Relaxed structures from a DFT study of one CH4 molecule on free-standing graphene with a six-atom hole (one ring) whose 6 rim atoms are replaced by N

They can include metastable forms, forms that only their symmetry keeps from distorting, and reference structures, such as a clean host or a free molecule. Many lattices were held, and may come from another functional. Learned potentials proposed many of the starting structures, and made any amorphous part.

A sheet (61 C, 4 H and 6 N atoms), relaxed in r2SCAN+rVV10:
71
Lattice="14.7365 0 0 -7.3683 12.7622 0 0 0 14" pbc="T T F"
C 3.628 0.872 0.05
N 2.469 1.548 0.045
N 12.286 1.548 0.047
N 0.009 2.968 0.048
N -4.9 11.471 0.048
N 4.917 11.471 0.05
C -3.741 12.148 0.05
C 6.141 0.836 0.056
C 8.613 0.836 0.056
C 11.127 0.872 0.051
C 4.897 1.541 0.055
C 7.377 1.54 0.057
C 9.857 1.541 0.055
C 2.462 2.89 0.051
C 12.293 2.89 0.052
C 4.907 2.957 0.056
C 7.377 2.966 0.058
C 9.847 2.957 0.057
C -1.156 3.633 0.052
C 1.174 3.633 0.052
C 3.676 3.656 0.056
C 6.147 3.673 0.058
C 8.607 3.673 0.058
C 11.079 3.655 0.056
C -1.212 5.067 0.057
C 1.23 5.067 0.056
C 3.687 5.086 0.058
C 6.15 5.091 0.059
C 8.604 5.091 0.059
C 11.067 5.086 0.058
C -2.445 5.793 0.058
C 0.009 5.784 0.057
C 2.463 5.793 0.058
C 4.915 5.804 0.059
C 7.377 5.803 0.06
C 9.839 5.804 0.059
C -2.453 7.215 0.058
C 0.009 7.217 0.058
C 2.471 7.215 0.058
C 4.924 7.227 0.059
C 7.377 7.235 0.059
C 9.831 7.227 0.058
C -3.681 7.934 0.058
C -1.218 7.928 0.058
C 1.236 7.928 0.058
C 3.699 7.934 0.058
C 6.156 7.953 0.058
C 8.598 7.953 0.058
C -1.221 9.347 0.057
C 1.239 9.347 0.058
C -3.693 9.364 0.056
C 3.711 9.364 0.057
C 6.212 9.387 0.055
C 8.542 9.386 0.055
C -4.907 10.129 0.053
C -2.461 10.063 0.055
C 0.009 10.054 0.057
C 2.479 10.063 0.057
C 4.925 10.13 0.054
N 7.377 10.052 0.052
C -2.471 11.479 0.054
C 0.009 11.48 0.056
C 2.489 11.479 0.055
C 3.758 12.148 0.051
C -1.227 12.184 0.055
C 1.245 12.184 0.056
H -6.732 12.681 1.56
H 13.713 0.213 2.074
C 0.017 0.236 2.4
H 0.283 1.257 2.682
H 7.526 12.335 3.256

A sheet (61 C, 4 H and 6 N atoms), relaxed in r2SCAN+rVV10:
71
Lattice="14.7365 0 0 -7.3683 12.7622 0 0 0 14" pbc="T T F"
H 12.883 0.04 6.073
H 13.775 1.586 6.073
C 13.337 0.808 6.695
H 14.108 0.363 7.315
N 12.26 1.43 7.498
C 11.091 0.697 7.714
C 12.31 2.808 7.714
C 9.86 1.397 7.817
C 9.847 2.823 7.819
C -1.173 3.525 7.8
C 11.088 3.525 7.817
N 4.899 11.326 7.85
C 3.729 12.015 7.799
C 3.639 0.745 7.914
C 6.14 0.712 7.908
C 8.612 0.7 7.874
N 2.458 1.419 7.908
C 4.906 1.417 7.914
C 7.382 1.414 7.895
C 2.452 2.756 7.91
C 4.911 2.831 7.915
C 7.381 2.83 7.89
N 0.009 2.856 7.85
C 1.166 3.51 7.889
C 3.674 3.53 7.915
C 6.15 3.539 7.907
C 8.62 3.531 7.867
C -1.225 4.958 7.851
C 1.225 4.952 7.89
C 3.682 4.951 7.911
C 6.146 4.96 7.909
C 8.608 4.955 7.89
C 11.069 4.954 7.875
C -2.451 5.671 7.872
C -0.002 5.669 7.882
C 2.45 5.665 7.903
C 4.914 5.671 7.913
C 7.378 5.666 7.907
C 9.835 5.662 7.895
C -2.464 7.097 7.894
C -0.008 7.095 7.897
C 2.456 7.09 7.902
C 4.922 7.098 7.911
C 7.372 7.094 7.915
C 9.821 7.089 7.908
C -3.697 7.803 7.907
C -1.238 7.805 7.898
C 1.224 7.801 7.901
C 3.687 7.808 7.903
C 6.148 7.816 7.915
C 8.595 7.805 7.914
C -3.716 9.231 7.913
C -1.25 9.229 7.904
C 1.22 9.221 7.897
C 3.692 9.225 7.89
C 8.542 9.238 7.914
C 6.207 9.261 7.91
C -4.938 9.947 7.915
C -2.477 9.938 7.91
C -0.01 9.931 7.898
C 2.458 9.929 7.882
N 7.368 9.924 7.908
C 4.911 9.998 7.889
N -4.884 11.328 7.917
C -0.009 11.347 7.894
C 2.462 11.344 7.85
C -2.484 11.364 7.913
H -5.765 11.836 7.927
C 1.231 12.049 7.872
C -3.715 12.065 7.915
C -1.238 12.062 7.906

A sheet (61 C, 4 H and 6 N atoms), relaxed in r2SCAN+rVV10:
71
Lattice="14.7365 0 0 -7.3683 12.7622 0 0 0 14" pbc="T T F"
C 3.618 0.743 0.016
C 6.132 0.707 0.021
C 8.605 0.707 0.021
C 11.119 0.743 0.017
N 2.459 1.419 0.014
C 4.888 1.411 0.02
C 7.368 1.411 0.021
C 9.849 1.411 0.02
N 12.278 1.419 0.015
N 0 2.839 0.012
C 2.453 2.761 0.017
C 4.898 2.827 0.02
C 7.369 2.837 0.022
C 9.839 2.827 0.021
C 12.284 2.761 0.017
C -1.165 3.504 0.016
C 1.165 3.504 0.016
C 3.667 3.526 0.02
C 6.139 3.544 0.021
C 8.598 3.544 0.022
C 11.07 3.526 0.02
C -1.221 4.938 0.02
C 1.221 4.938 0.02
C 3.678 4.957 0.021
C 6.141 4.962 0.022
C 8.596 4.962 0.022
C 11.059 4.957 0.021
C -2.454 5.664 0.021
C 0 5.655 0.02
C 2.454 5.664 0.021
C 4.906 5.675 0.021
C 7.368 5.674 0.021
C 9.831 5.675 0.021
C -2.462 7.086 0.021
C 0 7.088 0.021
C 2.462 7.086 0.021
C 4.915 7.098 0.021
C 7.368 7.106 0.02
C 9.822 7.098 0.02
C -3.69 7.805 0.02
C -1.227 7.799 0.021
C 1.227 7.799 0.021
C 3.69 7.805 0.021
C 6.147 7.823 0.02
C 8.59 7.823 0.02
C -3.702 9.235 0.019
C -1.23 9.218 0.021
C 1.23 9.218 0.021
C 3.702 9.235 0.02
C 6.203 9.257 0.017
C 8.534 9.257 0.016
C -2.47 9.934 0.02
C 0 9.925 0.021
C 2.47 9.934 0.02
N 7.368 9.923 0.014
C -4.916 10.001 0.015
C 4.916 10 0.016
N -4.909 11.342 0.011
N 4.909 11.342 0.012
C -2.481 11.35 0.019
C 0 11.351 0.021
C 2.481 11.35 0.02
C -3.751 12.019 0.015
C 3.751 12.018 0.017
C -1.236 12.055 0.021
C 1.236 12.055 0.021
H 7.37 12.733 1.239
C -7.351 12.752 2.327
H 0.062 1.024 2.675
H -6.476 12.211 2.691
H 6.481 12.28 2.716

A sheet (61 C, 4 H and 6 N atoms), relaxed in r2SCAN+rVV10:
71
Lattice="14.7365 0 0 -7.3683 12.7622 0 0 0 14" pbc="T T F"
H 0.027 1.041 11.259
H -6.5 12.234 11.316
H 6.456 12.289 11.292
C -0.01 0.024 11.655
H -0.024 0.055 12.743
C 3.617 0.744 13.985
C 6.131 0.708 13.981
C 8.604 0.708 13.982
C 11.119 0.744 13.985
N 2.458 1.421 13.988
C 4.887 1.413 13.982
C 7.368 1.412 13.981
C 9.849 1.413 13.982
N 12.278 1.42 13.988
N 0 2.841 13.991
C 2.452 2.762 13.986
C 4.898 2.829 13.982
C 7.368 2.838 13.981
C 9.838 2.829 13.982
C 12.284 2.762 13.986
C -1.166 3.506 13.987
C 1.165 3.506 13.986
C 3.666 3.528 13.982
C 6.138 3.545 13.981
C 8.598 3.545 13.981
C 11.07 3.527 13.983
C -1.222 4.939 13.983
C 1.221 4.94 13.983
C 3.678 4.958 13.982
C 6.141 4.963 13.981
C 8.595 4.963 13.981
C 11.058 4.958 13.982
C -2.454 5.665 13.982
C -0.001 5.657 13.982
C 2.453 5.665 13.982
C 4.906 5.677 13.981
C 7.368 5.675 13.98
C 9.83 5.677 13.981
C -2.463 7.088 13.981
C -0.001 7.089 13.981
C 2.462 7.088 13.981
C 4.914 7.099 13.981
C 7.368 7.107 13.981
C 9.822 7.099 13.981
C -3.691 7.806 13.981
C -1.228 7.801 13.981
C 1.226 7.801 13.981
C 3.689 7.806 13.981
C 6.147 7.824 13.981
C 8.589 7.825 13.981
C -3.702 9.237 13.982
C -1.23 9.219 13.981
C 1.229 9.219 13.981
C 3.701 9.236 13.982
C 6.203 9.259 13.984
C 8.533 9.258 13.983
C -2.471 9.935 13.982
C -0.001 9.926 13.981
C 2.469 9.935 13.982
N 7.367 9.924 13.985
C -4.916 10.002 13.984
C 4.915 10.002 13.985
N -4.91 11.344 13.988
N 4.909 11.343 13.989
C -2.481 11.351 13.982
C -0.001 11.352 13.981
C 2.48 11.351 13.982
C -3.751 12.02 13.985
C 3.75 12.02 13.985
C -1.237 12.056 13.981
C 1.236 12.056 13.981
